Relaxed structures from a DFT study of one Ru atom on free-standing monolayer 1H-TaS2 with O in place of one S of the upper face

They can include metastable forms and reference structures, such as a clean host or a free molecule. Learned potentials proposed many of the starting structures, and made any amorphous part.

A slab (ORuS31Ta16, net moment 2 μB), relaxed in rev-vdW-DF2:
49
Lattice="13.3021 0 0 -6.6511 11.52 0 0 0 17" pbc="T T F"
S 0.967 3.24 6.11
S 11.451 2.687 7.213
S 0.017 5.943 7.226
S 6.629 11.373 7.219
S 3.292 0.074 7.318
S 9.919 5.702 7.336
S -1.711 8.638 7.39
S 1.635 8.621 7.425
S 8.289 8.552 7.433
S 3.285 11.444 7.415
S 6.574 0.015 7.453
Ta 2.572 2.433 7.463
S 8.26 2.797 7.452
S 6.614 5.686 7.484
S 4.967 8.524 7.482
S 4.945 2.857 7.637
S 3.283 5.537 7.616
Ta -0.129 3.856 8.424
Ru 1.567 0.492 8.9
Ta 11.746 0.803 8.879
Ta 9.976 3.798 8.911
Ta -1.723 6.654 8.871
Ta 8.287 0.863 9.022
Ta 8.326 6.611 8.987
Ta 1.657 6.725 8.97
Ta -3.364 9.615 8.953
Ta -0.061 9.606 8.975
Ta 3.298 9.559 9.006
Ta 6.646 9.61 8.987
Ta 4.939 0.802 9.121
Ta 6.712 3.781 9.098
Ta 4.999 6.635 9.08
Ta 3.72 3.958 9.602
S 1.626 2.772 9.702
O 6.519 11.359 9.983
S -1.502 2.812 10.285
S -0.014 5.571 10.312
S -3.274 5.682 10.51
S -1.713 8.547 10.479
S 1.599 8.606 10.543
S 8.301 8.574 10.515
S 3.412 11.497 10.525
S 8.429 2.801 10.572
S 6.693 5.726 10.628
S 5.013 8.624 10.563
S -3.469 11.423 10.61
S -0.007 11.436 10.62
S 3.229 5.93 10.788
S 5.171 2.687 10.89

A slab (ORuS31Ta16, net moment 2 μB), relaxed in rev-vdW-DF2:
49
Lattice="13.3021 0 0 -6.6511 11.52 0 0 0 17" pbc="T T F"
S 12.958 0.148 6.648
Ru -5.02 10.595 6.748
S 3.586 0.15 6.888
S 8.283 8.35 6.886
S -1.62 8.602 7.047
S 4.934 8.599 7.039
S 9.896 0.032 7.143
S 1.658 2.913 7.053
S 11.557 2.904 7.137
S -0.012 5.747 7.121
S 3.325 5.736 7.127
S 1.648 8.641 7.109
S 6.691 0.016 7.155
S 5.022 2.913 7.176
S 8.308 2.873 7.204
S 6.626 5.701 7.188
S 9.964 5.699 7.156
Ta 1.568 0.981 8.536
Ta -3.286 9.55 8.541
Ta 6.555 9.635 8.511
Ta 11.694 0.911 8.623
Ta 4.996 0.948 8.704
Ta -0.014 3.798 8.654
Ta 3.293 3.817 8.69
Ta -1.69 6.728 8.67
Ta 1.661 6.73 8.669
Ta 4.965 6.747 8.69
Ta 8.318 6.719 8.704
Ta -0.032 9.595 8.673
Ta 3.337 9.593 8.655
Ta 8.291 0.957 8.774
Ta 6.659 3.813 8.785
Ta 9.962 3.838 8.772
O -6.626 11.489 9.44
S -5.044 8.743 10.095
S -3.441 11.494 10.089
S 1.624 2.805 10.219
S 11.672 2.806 10.244
S -0.01 5.739 10.213
S 3.31 5.747 10.244
S 1.659 8.642 10.227
S -1.71 8.654 10.219
S 5.025 8.7 10.216
S 3.388 11.503 10.238
S 4.934 2.856 10.285
S -3.333 5.792 10.284
S 6.632 5.802 10.274
S -0.043 11.484 10.288
S 8.323 2.866 10.352
